Relaxed structures from a DFT study of La on B's site in Al7BN8 (Cm)

They can include metastable forms and reference structures, such as a clean host or a free molecule. Learned potentials proposed many of the starting structures, and made any amorphous part.

A periodic cell (Al42B5LaN48), relaxed in r2SCAN:
96
Lattice="9.7657 0 0.0055 4.8829 -9.1373 0.0027 -0.0177 0 -10.5579" pbc="T T T"
Al 5.014 -6.078 -10.542
N 12.917 -6.097 -10.542
Al 9.898 -3.062 -10.538
N 8.034 -3.043 -10.545
Al 0.022 -0.002 -10.542
N 3.112 -0.002 -10.483
Al 5.005 -0.001 -10.549
Al 7.391 -7.518 -9.752
Al 2.508 -1.623 -9.752
N 10.42 -7.59 -9.717
Al 12.259 -7.593 -9.703
N 5.536 -1.55 -9.718
Al 7.375 -1.548 -9.705
N 5.5 -7.628 -9.61
Al 2.496 -4.631 -9.638
N 10.378 -4.598 -9.616
N 5.496 -4.542 -9.619
Al 7.38 -4.511 -9.636
N 10.383 -1.512 -9.607
N 8.144 -7.205 -8.101
N 3.261 -1.931 -8.099
Al 4.77 -7.558 -7.878
Al 9.972 -7.506 -7.928
Al 5.088 -1.633 -7.929
Al 9.652 -1.581 -7.875
N 12.654 -7.475 -7.824
N 3.036 -4.816 -7.79
Al 4.938 -4.595 -7.85
Al 9.822 -4.547 -7.846
N 7.921 -4.324 -7.786
N 7.769 -1.665 -7.828
La 7.434 -9.133 -7.062
N 5.55 -6.127 -7.007
B 12.203 -6.09 -6.999
N 10.608 -6.037 -6.974
Al 7.395 -5.94 -7.018
Al 2.511 -3.2 -7.021
N 5.724 -3.104 -6.978
B 7.319 -3.051 -7.002
N 10.431 -3.013 -7.004
N 0.228 0 -7.013
N 5.402 -0.001 -6.994
Al 7.366 -0.002 -6.97
N 12.773 -6.101 -5.392
N 7.889 -3.04 -5.396
Al 4.898 -6.111 -5.278
N 7.994 -6.114 -5.266
N 3.112 -3.026 -5.27
Al 9.78 -3.029 -5.274
Al 9.881 -6.082 -5.247
Al 4.999 -3.059 -5.249
N 7.859 -0.002 -5.187
Al 9.713 -0.002 -5.192
Al 4.987 -0.001 -5.131
N 3.155 -0.002 -4.847
Al 2.501 -4.552 -4.382
N 5.504 -4.61 -4.366
Al 7.385 -4.588 -4.378
N 10.386 -4.53 -4.363
N 5.491 -7.613 -4.346
N 10.409 -7.574 -4.312
Al 12.254 -7.605 -4.321
N 5.526 -1.565 -4.314
Al 7.371 -1.537 -4.323
N 10.374 -1.526 -4.344
Al 7.385 -7.548 -4.22
Al 2.502 -1.593 -4.223
Al 4.962 -7.626 -2.556
Al 9.846 -7.58 -2.552
N 7.933 -4.677 -2.554
Al 4.965 -4.568 -2.589
Al 9.847 -4.572 -2.586
N 3.051 -4.466 -2.557
Al 4.962 -1.56 -2.554
Al 9.846 -1.514 -2.554
N 12.82 -7.745 -2.496
N 7.939 -1.398 -2.499
N 7.932 -7.432 -2.425
N 3.047 -1.711 -2.428
N 5.714 -6.085 -1.738
B 7.365 -6.055 -1.714
N 10.448 -6.066 -1.71
Al 12.284 -6.086 -1.703
B 2.482 -3.088 -1.716
N 5.564 -3.073 -1.712
Al 7.401 -3.056 -1.706
N 10.597 -3.054 -1.735
N 0.689 -0.001 -1.705
Al 2.527 -0.003 -1.689
N 5.71 -0.001 -1.75
B 7.359 -0.003 -1.722
N 7.872 -6.008 -0.192
N 2.989 -3.134 -0.194
N 7.914 -0.002 -0.134
Al 9.771 -6.074 -0.004
Al 4.888 -3.066 -0.006

A periodic cell (Al42B5LaN48, charge +2), relaxed in r2SCAN:
96
Lattice="9.7657 0 0.0055 4.8829 -9.1373 0.0027 -0.0177 0 -10.5579" pbc="T T T"
Al 4.904 -9.128 -10.535
Al 9.893 -9.131 -10.542
Al 5.014 -6.076 -10.536
N 12.913 -6.1 -10.542
Al 9.899 -3.053 -10.537
N 8.039 -3.033 -10.54
N 3.116 -0.001 -10.469
Al 2.512 -1.631 -9.798
N 10.394 -7.578 -9.688
Al 12.25 -7.585 -9.697
Al 7.381 -7.521 -9.744
N 5.543 -1.548 -9.72
Al 7.384 -1.534 -9.716
N 5.499 -7.624 -9.602
Al 2.498 -4.635 -9.649
N 10.382 -4.586 -9.612
N 5.496 -4.537 -9.616
Al 7.382 -4.496 -9.63
N 10.398 -1.501 -9.597
N 3.297 -2.017 -8.143
N 8.097 -7.255 -8.045
Al 4.772 -7.521 -7.883
Al 9.953 -7.517 -7.901
Al 5.136 -1.646 -7.936
Al 9.647 -1.59 -7.886
N 12.654 -7.477 -7.811
N 3.04 -4.836 -7.799
Al 4.951 -4.593 -7.849
Al 9.828 -4.536 -7.845
N 7.924 -4.329 -7.776
N 7.769 -1.641 -7.814
La 2.524 -0.126 -7.12
N 5.091 -9.111 -6.997
Al 12.212 -9.128 -6.959
N 5.54 -6.114 -6.991
B 12.2 -6.094 -6.995
N 10.595 -6.037 -6.972
Al 7.385 -5.938 -6.986
Al 2.506 -3.244 -7.004
N 5.735 -3.105 -6.973
B 7.328 -3.066 -6.976
N 10.436 -2.997 -7
N 5.372 -0.015 -7.001
N 12.758 -6.095 -5.392
N 7.882 -3.03 -5.39
Al 4.893 -6.094 -5.264
N 3.114 -3.011 -5.275
Al 9.777 -3.02 -5.265
N 12.738 -9.129 -5.194
Al 14.593 -9.118 -5.155
N 7.993 -6.094 -5.248
Al 9.878 -6.064 -5.236
Al 5.001 -3.048 -5.244
Al 9.851 -9.119 -5.147
N 7.998 -9.114 -4.895
N 5.5 -4.594 -4.361
Al 7.383 -4.575 -4.358
Al 2.503 -4.537 -4.374
N 10.389 -4.516 -4.36
N 5.481 -7.595 -4.334
N 10.392 -7.572 -4.313
Al 12.245 -7.599 -4.316
N 5.501 -1.537 -4.32
Al 7.361 -1.52 -4.32
N 10.37 -1.513 -4.346
Al 7.374 -7.52 -4.217
Al 2.491 -1.585 -4.226
Al 4.971 -4.561 -2.582
Al 9.855 -4.561 -2.581
N 3.057 -4.455 -2.557
Al 9.845 -1.504 -2.553
N 12.814 -7.742 -2.496
Al 4.964 -7.613 -2.544
Al 9.849 -7.573 -2.543
N 7.936 -4.677 -2.535
Al 4.973 -1.543 -2.546
N 7.934 -1.386 -2.502
N 7.931 -7.426 -2.419
N 3.053 -1.692 -2.433
N 5.569 -9.132 -1.696
Al 7.411 -9.123 -1.674
N 10.593 -9.125 -1.738
B 12.246 -9.122 -1.72
N 5.713 -6.077 -1.728
N 10.449 -6.059 -1.707
Al 12.287 -6.077 -1.704
B 7.373 -6.048 -1.702
B 2.482 -3.068 -1.723
N 5.571 -3.062 -1.719
Al 7.407 -3.045 -1.702
N 10.6 -3.039 -1.732
N 7.879 -6.006 -0.169
N 3.007 -3.143 -0.209
N 12.79 -9.126 -0.129
Al 9.779 -6.06 -0.003
Al 4.907 -3.066 -0.015

A periodic cell (Al42B5LaN48, charge -2), relaxed in r2SCAN:
96
Lattice="9.7657 0 0.0055 4.8829 -9.1373 0.0027 -0.0177 0 -10.5579" pbc="T T T"
Al 0.001 -0.008 -10.552
Al 9.856 -9.121 -10.542
Al 4.984 -6.095 -10.542
N 12.884 -6.085 -10.53
N 3.085 -0.01 -10.464
Al 7.365 -1.544 -9.775
N 10.387 -7.573 -9.693
Al 12.23 -7.57 -9.67
Al 7.37 -7.543 -9.704
Al 7.368 -4.506 -9.707
Al 2.5 -1.628 -9.743
N 5.518 -1.544 -9.74
N 5.478 -7.636 -9.602
Al 2.486 -4.615 -9.637
N 10.373 -4.584 -9.617
N 5.48 -4.548 -9.643
N 10.374 -1.516 -9.607
N 3.248 -1.942 -8.095
N 8.11 -7.255 -8.04
Al 4.754 -7.557 -7.875
Al 9.941 -7.521 -7.902
Al 4.931 -4.602 -7.868
N 7.906 -4.352 -7.871
N 7.753 -1.656 -7.907
Al 5.08 -1.632 -7.947
Al 9.626 -1.596 -7.882
N 12.641 -7.467 -7.799
N 3.024 -4.813 -7.788
Al 9.809 -4.53 -7.848
B 7.314 -3.06 -7.079
N 5.54 -6.126 -7.008
B 12.193 -6.095 -6.997
N 10.589 -6.036 -6.976
Al 7.391 -5.925 -6.997
Al 2.496 -3.204 -7.002
N 5.698 -3.112 -7.026
N 10.417 -3.009 -6.982
N 0.162 -0.004 -7.016
La 2.5 -0.044 -6.989
N 5.398 -0.015 -6.989
Al 7.37 -0.031 -6.96
N 7.851 -3.031 -5.616
N 12.777 -6.104 -5.388
Al 4.912 -6.095 -5.267
Al 5.03 -3.056 -5.262
N 3.128 -3.018 -5.264
N 7.99 -6.067 -5.24
Al 9.871 -6.073 -5.238
Al 9.708 -3.024 -5.216
N 7.835 -0.041 -5.159
Al 9.681 0 -5.182
Al 5.024 -0.012 -5.115
N 8.073 -9.123 -4.802
N 5.524 -4.598 -4.37
Al 2.51 -4.546 -4.369
N 10.408 -4.542 -4.373
N 10.405 -1.494 -4.373
N 5.488 -7.613 -4.349
N 10.405 -7.566 -4.304
Al 12.249 -7.616 -4.308
Al 7.448 -4.452 -4.298
N 5.549 -1.575 -4.31
Al 7.39 -7.517 -4.197
Al 7.437 -1.669 -4.242
Al 2.515 -1.587 -4.201
Al 4.939 -7.649 -2.552
Al 5.003 -4.578 -2.59
Al 9.748 -4.497 -2.616
Al 9.738 -1.582 -2.596
N 12.802 -7.665 -2.488
Al 9.821 -7.553 -2.541
N 7.866 -4.893 -2.453
N 3.077 -4.446 -2.549
Al 5.002 -1.544 -2.548
N 7.913 -7.499 -2.396
N 3.073 -1.714 -2.415
N 7.869 -1.175 -2.397
Al 7.479 -3.051 -1.908
N 10.552 -9.085 -1.723
B 12.226 -9.058 -1.695
N 5.675 -6.131 -1.717
B 7.356 -6.128 -1.683
N 10.419 -6.019 -1.72
Al 12.257 -6.036 -1.706
B 2.496 -3.079 -1.712
N 5.6 -3.071 -1.734
N 10.636 -3.048 -1.72
N 0.658 -0.043 -1.718
Al 2.498 -0.04 -1.677
N 3.01 -3.13 -0.184
N 12.777 -9.081 -0.085
N 7.859 -6.06 -0.142
N 8.043 -3.042 -0.074
Al 9.756 -6.06 -0.013
Al 4.911 -3.066 -0.043
Al 9.901 -3.054 -0.001

A periodic cell (Al42B5LaN48, charge -1, atomic moments summing to 0.4 μB), relaxed in r2SCAN:
96
Lattice="9.7657 0 0.0055 4.8829 -9.1373 0.0027 -0.0177 0 -10.5579" pbc="T T T"
Al 0.017 -0.006 -10.551
Al 9.875 -9.131 -10.546
Al 5.003 -6.09 -10.545
N 12.903 -6.091 -10.539
Al 9.895 -3.058 -10.549
N 3.103 -0.008 -10.475
Al 2.509 -1.627 -9.751
N 10.408 -7.582 -9.707
Al 12.248 -7.582 -9.688
Al 7.385 -7.532 -9.731
Al 7.377 -4.51 -9.676
N 5.532 -1.549 -9.732
Al 7.374 -1.548 -9.743
N 5.493 -7.634 -9.61
Al 2.496 -4.624 -9.641
N 10.379 -4.592 -9.619
N 5.492 -4.547 -9.635
N 10.384 -1.515 -9.609
N 8.132 -7.232 -8.073
N 3.26 -1.944 -8.101
Al 4.766 -7.558 -7.881
Al 9.96 -7.517 -7.918
Al 4.939 -4.602 -7.863
Al 9.82 -4.537 -7.85
N 7.766 -1.664 -7.869
Al 5.089 -1.635 -7.942
Al 9.643 -1.591 -7.882
N 12.652 -7.472 -7.812
N 3.033 -4.817 -7.792
N 7.916 -4.341 -7.834
N 5.548 -6.128 -7.01
B 12.201 -6.096 -7.005
N 10.601 -6.038 -6.98
Al 7.395 -5.936 -7.011
Al 2.507 -3.204 -7.012
N 5.714 -3.111 -7.006
B 7.32 -3.058 -7.045
N 10.427 -3.011 -6.993
N 0.19 -0.004 -7.018
La 2.523 -0.023 -7.022
N 5.401 -0.011 -6.994
Al 7.368 -0.019 -6.967
N 7.873 -3.04 -5.52
N 12.78 -6.105 -5.391
Al 4.91 -6.103 -5.274
N 7.997 -6.096 -5.257
Al 5.019 -3.059 -5.259
N 3.125 -3.024 -5.268
Al 9.882 -6.081 -5.247
Al 9.75 -3.029 -5.246
N 7.85 -0.024 -5.175
Al 9.699 0 -5.189
Al 5.012 -0.009 -5.124
N 8.064 -9.134 -4.817
N 5.493 -7.615 -4.35
Al 2.51 -4.552 -4.377
N 5.521 -4.605 -4.371
N 10.401 -4.54 -4.372
N 10.393 -1.509 -4.363
N 10.411 -7.573 -4.309
Al 12.255 -7.612 -4.314
Al 7.42 -4.532 -4.347
N 5.545 -1.573 -4.313
Al 7.411 -1.601 -4.285
Al 7.391 -7.535 -4.209
Al 2.513 -1.593 -4.213
Al 4.955 -7.64 -2.556
Al 4.989 -4.575 -2.593
N 3.071 -4.455 -2.555
Al 9.803 -4.533 -2.605
Al 4.987 -1.551 -2.552
Al 9.797 -1.552 -2.578
N 12.815 -7.703 -2.493
Al 9.837 -7.568 -2.547
N 7.901 -4.804 -2.501
N 7.926 -7.468 -2.411
N 3.066 -1.715 -2.423
N 7.906 -1.267 -2.439
Al 7.45 -3.053 -1.812
N 10.574 -9.111 -1.735
B 12.241 -9.099 -1.707
N 5.697 -6.111 -1.729
B 7.366 -6.094 -1.702
Al 12.275 -6.06 -1.708
N 10.437 -6.041 -1.719
B 2.497 -3.083 -1.715
N 5.591 -3.073 -1.729
N 10.622 -3.052 -1.725
N 0.677 -0.026 -1.716
Al 2.517 -0.023 -1.684
N 7.87 -6.036 -0.17
N 3.008 -3.133 -0.192
N 12.79 -9.109 -0.108
Al 9.769 -6.069 -0.012
Al 4.908 -3.067 -0.03
N 8.051 -3.045 -0.037

A periodic cell (Al42B5LaN48, charge +1, atomic moments summing to 0.8 μB), relaxed in r2SCAN:
96
Lattice="9.7657 0 0.0055 4.8829 -9.1373 0.0027 -0.0177 0 -10.5579" pbc="T T T"
Al 5.008 0.001 -10.55
Al 4.905 -9.135 -10.543
Al 5.017 -6.079 -10.545
N 12.918 -6.104 -10.546
Al 9.904 -3.062 -10.542
N 8.042 -3.041 -10.544
N 3.116 -0.006 -10.479
Al 7.388 -7.523 -9.753
Al 2.517 -1.634 -9.789
N 10.406 -7.585 -9.702
Al 12.251 -7.594 -9.708
Al 2.499 -4.639 -9.65
N 5.546 -1.552 -9.723
Al 7.382 -1.542 -9.723
N 5.5 -7.63 -9.607
N 10.383 -4.596 -9.617
N 5.499 -4.542 -9.621
Al 7.383 -4.507 -9.638
N 10.397 -1.506 -9.601
N 8.103 -7.251 -8.067
N 3.29 -1.993 -8.13
Al 4.766 -7.514 -7.895
Al 9.944 -7.515 -7.918
Al 4.947 -4.594 -7.854
Al 5.118 -1.647 -7.94
Al 9.645 -1.609 -7.896
N 12.654 -7.489 -7.818
N 3.04 -4.833 -7.798
Al 9.83 -4.544 -7.85
N 7.929 -4.333 -7.783
N 7.77 -1.646 -7.818
La 2.513 -0.091 -7.112
N 5.054 -9.118 -7.002
Al 12.193 -9.134 -6.964
N 5.546 -6.119 -6.999
B 12.197 -6.093 -6.993
N 10.602 -6.043 -6.978
Al 7.391 -5.948 -7
Al 2.514 -3.234 -7.012
N 5.737 -3.106 -6.978
B 7.329 -3.067 -6.987
N 10.439 -3.003 -7.003
N 5.364 -0.013 -7.002
N 12.767 -6.1 -5.396
N 7.891 -3.036 -5.395
Al 4.894 -6.099 -5.271
N 7.997 -6.103 -5.258
N 3.117 -3.022 -5.276
Al 9.781 -3.031 -5.268
N 12.744 -9.136 -5.203
Al 9.879 -6.079 -5.243
Al 5.004 -3.054 -5.248
Al 9.84 -9.133 -5.139
Al 14.595 -9.127 -5.142
N 7.999 -9.132 -4.894
N 5.507 -4.601 -4.366
Al 7.387 -4.587 -4.369
Al 2.506 -4.548 -4.378
N 10.393 -4.529 -4.366
N 5.486 -7.6 -4.34
N 10.4 -7.583 -4.318
Al 12.246 -7.602 -4.321
N 5.516 -1.548 -4.32
Al 7.365 -1.533 -4.324
N 10.373 -1.525 -4.346
Al 7.38 -7.537 -4.228
Al 2.499 -1.593 -4.227
Al 9.849 -7.58 -2.551
Al 4.972 -4.565 -2.59
Al 9.853 -4.571 -2.589
N 3.059 -4.462 -2.558
Al 4.969 -1.554 -2.552
Al 9.848 -1.513 -2.551
N 12.821 -7.746 -2.503
Al 4.964 -7.62 -2.549
N 7.941 -4.678 -2.546
N 7.941 -1.393 -2.504
N 7.935 -7.436 -2.43
N 3.053 -1.702 -2.436
Al 7.411 -9.135 -1.685
N 10.595 -9.134 -1.744
B 12.245 -9.136 -1.728
N 5.717 -6.083 -1.735
B 7.37 -6.058 -1.713
N 10.453 -6.066 -1.714
Al 12.288 -6.086 -1.71
B 2.486 -3.086 -1.728
N 5.573 -3.069 -1.718
Al 7.408 -3.055 -1.709
N 10.602 -3.051 -1.736
N 0.69 0.001 -1.704
N 7.879 -6.011 -0.183
N 3.002 -3.144 -0.205
N 12.797 -9.135 -0.133
Al 9.777 -6.071 -0.012
Al 4.901 -3.069 -0.016

A periodic cell (Al105B14LaN120), relaxed in r2SCAN:
240
Lattice="9.7746 -9.1373 5.2844 -9.7746 -9.1373 -5.2844 4.8652 -9.1373 -10.5552" pbc="T T T"
N -1.65 -20.226 -13.385
N -1.65 -16.322 -13.385
Al -5.003 -16.665 -13.169
Al 0.04 -22.878 -13.125
Al 0.04 -13.671 -13.125
N 0.85 -21.373 -12.261
La -2.382 -18.273 -12.343
N 0.48 -18.275 -12.271
N -4.245 -15.236 -12.278
N 0.85 -15.176 -12.261
Al -2.398 -15.057 -12.286
N 2.986 -21.337 -10.663
N 2.986 -15.213 -10.663
N -1.931 -12.177 -10.668
Al -4.919 -15.237 -10.556
Al -0.039 -12.183 -10.552
N 3.114 -24.366 -10.529
Al 0.114 -21.322 -10.524
Al 4.874 -21.328 -10.541
N 3.08 -18.275 -10.533
N -1.78 -15.252 -10.541
Al 0.113 -15.228 -10.524
Al 4.874 -15.221 -10.54
N 3.114 -12.184 -10.529
Al 4.868 -9.138 -10.527
Al 0.063 -18.275 -10.405
N -1.761 -18.274 -10.114
Al 2.427 -10.703 -9.66
N 5.497 -25.905 -9.61
Al 2.469 -22.877 -9.635
N 5.493 -22.827 -9.621
N 0.652 -19.819 -9.594
Al 2.512 -19.788 -9.622
N 5.464 -19.818 -9.624
Al 2.511 -16.762 -9.622
N -4.303 -16.739 -9.63
N 0.652 -16.73 -9.594
N 5.465 -16.732 -9.624
N -4.286 -13.742 -9.645
Al -2.406 -13.734 -9.637
N 0.586 -13.676 -9.628
Al 2.469 -13.672 -9.635
N 5.493 -13.723 -9.621
N 0.564 -10.684 -9.643
N 5.497 -10.645 -9.61
Al -2.414 -16.674 -9.493
Al -4.825 -13.704 -7.865
Al -4.819 -10.673 -7.862
Al 4.771 -10.748 -7.884
N 3.015 -22.952 -7.797
Al 4.931 -22.84 -7.848
N 7.899 -22.58 -7.778
N 7.901 -19.89 -7.791
Al 0.062 -19.822 -7.827
Al 4.936 -19.781 -7.84
Al 9.818 -19.799 -7.843
N 3.027 -19.667 -7.78
N 3.028 -16.882 -7.78
Al 4.936 -16.769 -7.84
Al 9.818 -16.751 -7.843
Al 0.061 -16.728 -7.827
N 7.901 -16.659 -7.791
N 7.899 -13.969 -7.778
N -1.863 -13.833 -7.794
Al 0.046 -13.725 -7.848
Al 4.931 -13.71 -7.848
N 3.016 -13.597 -7.797
N 2.912 -10.861 -7.821
N -6.736 -10.784 -7.807
Al 0.071 -10.644 -7.849
N -1.852 -10.531 -7.796
N 2.912 -7.413 -7.821
N -1.863 -16.568 -7.696
N 0.647 -21.328 -6.967
Al 2.486 -21.315 -6.968
N 5.681 -21.309 -7.008
B 7.328 -21.282 -7.01
N 10.415 -21.305 -6.978
N 0.799 -18.275 -7.003
B 2.442 -18.275 -6.985
N 5.522 -18.275 -6.98
Al 7.357 -18.275 -6.967
N 10.578 -18.275 -6.997
B 7.328 -15.268 -7.009
N -4.085 -15.229 -7
B -2.438 -15.234 -6.953
N 0.647 -15.222 -6.967
Al 2.486 -15.235 -6.969
N 5.681 -15.241 -7.008
N 10.415 -15.245 -6.979
Al 7.377 -12.355 -7.001
B -7.312 -12.223 -7.025
N -4.23 -12.192 -7.014
Al -2.391 -12.183 -6.987
N 0.777 -12.2 -7.003
B 2.391 -12.189 -7.013
N 5.53 -12.176 -6.993
N -4.068 -9.137 -7.029
B -2.425 -9.137 -7.005
N 0.686 -9.138 -6.998
Al 2.564 -9.137 -6.972
N 5.047 -9.138 -7.015
N -6.783 -12.246 -5.509
N 2.964 -18.274 -5.392
N 12.735 -18.275 -5.365
N -1.923 -15.218 -5.356
N 7.843 -15.235 -5.383
N 2.952 -12.172 -5.399
N -1.87 -9.137 -5.423
N 2.952 -6.102 -5.399
Al 4.865 -18.274 -5.265
Al -0.021 -15.228 -5.255
Al 9.736 -15.229 -5.268
Al -4.88 -12.188 -5.297
N -1.761 -12.204 -5.259
Al 0.103 -12.201 -5.251
Al 4.856 -12.174 -5.272
N 7.995 -12.159 -5.256
Al -4.73 -9.138 -5.267
Al 0.022 -9.137 -5.287
Al 0.102 -6.073 -5.251
N 3.126 -21.321 -5.246
Al 5.004 -21.32 -5.249
Al 0.115 -18.275 -5.24
N 7.991 -18.275 -5.245
Al 9.858 -18.275 -5.25
N 3.127 -15.228 -5.247
Al 5.004 -15.229 -5.249
N -6.634 -9.138 -5.219
N 2.977 -9.137 -5.168
Al 4.813 -9.137 -5.173
Al -7.257 -10.752 -4.493
Al -7.257 -7.523 -4.493
Al 2.486 -19.829 -4.359
N 5.487 -19.773 -4.353
Al 7.368 -19.765 -4.35
N 5.488 -16.776 -4.353
Al 2.486 -16.72 -4.359
N 10.338 -16.728 -4.358
Al 12.201 -16.709 -4.375
Al 2.482 -13.731 -4.376
N 5.488 -13.67 -4.36
Al 7.368 -13.678 -4.354
N -4.196 -10.687 -4.423
Al -2.339 -10.684 -4.398
N -4.196 -7.588 -4.423
Al -2.339 -7.591 -4.398
Al 2.482 -4.543 -4.375
N 0.604 -19.821 -4.344
Al -2.4 -16.783 -4.345
Al 7.368 -16.785 -4.35
N 0.604 -16.729 -4.344
N -4.296 -13.679 -4.346
Al -2.409 -13.67 -4.346
N 0.605 -13.734 -4.347
N 10.361 -13.737 -4.343
N 0.55 -10.654 -4.335
Al 2.419 -10.652 -4.328
N 5.471 -10.673 -4.346
N 0.55 -7.621 -4.335
Al 2.419 -7.622 -4.327
N 0.605 -4.541 -4.347
Al 7.361 -10.738 -4.208
Al -4.692 -10.778 -2.656
Al -4.691 -7.497 -2.655
Al 0.074 -16.765 -2.565
Al 9.846 -16.768 -2.564
Al 4.956 -16.738 -2.578
Al 0.07 -13.694 -2.574
Al 4.949 -13.707 -2.581
Al 9.82 -13.687 -2.564
Al 0.031 -10.669 -2.556
Al 4.928 -10.651 -2.556
Al 0.031 -7.606 -2.556
Al 4.928 -7.623 -2.556
Al 0.07 -4.582 -2.574
N -1.845 -16.883 -2.503
N 7.923 -16.881 -2.511
N 3.038 -16.628 -2.522
N 3.03 -13.807 -2.547
N -1.841 -13.584 -2.51
N 7.911 -13.579 -2.51
N -1.89 -10.774 -2.51
N 3.016 -10.534 -2.503
N 3.016 -7.74 -2.503
N -1.89 -7.501 -2.51
N -1.841 -4.691 -2.51
N 3.03 -4.468 -2.546
N 7.912 -10.844 -2.411
N 0.666 -18.275 -1.69
Al 2.51 -18.275 -1.697
Al -2.385 -15.232 -1.7
N 0.816 -15.223 -1.736
B 2.462 -15.189 -1.741
N 5.544 -15.219 -1.73
Al 7.383 -15.229 -1.703
N 10.551 -15.212 -1.719
B 12.165 -15.223 -1.728
B -2.422 -12.226 -1.689
N 0.647 -12.18 -1.707
Al 2.488 -12.18 -1.697
N 5.69 -12.182 -1.716
B 7.337 -12.178 -1.669
Al -2.457 -9.137 -1.696
N 0.799 -9.137 -1.725
B 2.433 -9.137 -1.706
N 5.534 -9.137 -1.706
Al 7.378 -9.137 -1.67
N 0.647 -6.095 -1.707
Al 2.488 -6.095 -1.697
B -2.422 -6.049 -1.689
N 0.816 -3.052 -1.735
Al -2.385 -3.042 -1.699
N 2.991 -15.166 -0.225
N 7.852 -12.194 -0.072
N 2.971 -9.137 -0.117
Al 0.122 -15.222 0.021
Al 4.895 -15.224 -0.013
N 8.013 -15.208 0.025
N 3.127 -12.165 0.028
Al 5.003 -12.179 0.036
Al 9.753 -12.184 0.029
Al 0.105 -9.138 0.026
Al 4.873 -9.137 0.015
N 3.127 -6.109 0.028
Al 5.003 -6.096 0.037
Al 0.123 -3.053 0.021
N 8.013 -9.137 0.054
Al 2.511 -13.659 0.915
N 5.478 -13.733 0.938
Al 7.365 -13.742 0.938
Al 2.485 -10.68 0.922
N 5.493 -10.632 0.936
Al 7.374 -10.629 0.94
Al 2.485 -7.595 0.922
N 5.493 -7.643 0.936
Al 2.51 -4.616 0.915
Al 9.849 -10.647 2.72
N 7.93 -10.53 2.781
B 7.342 -9.137 3.576
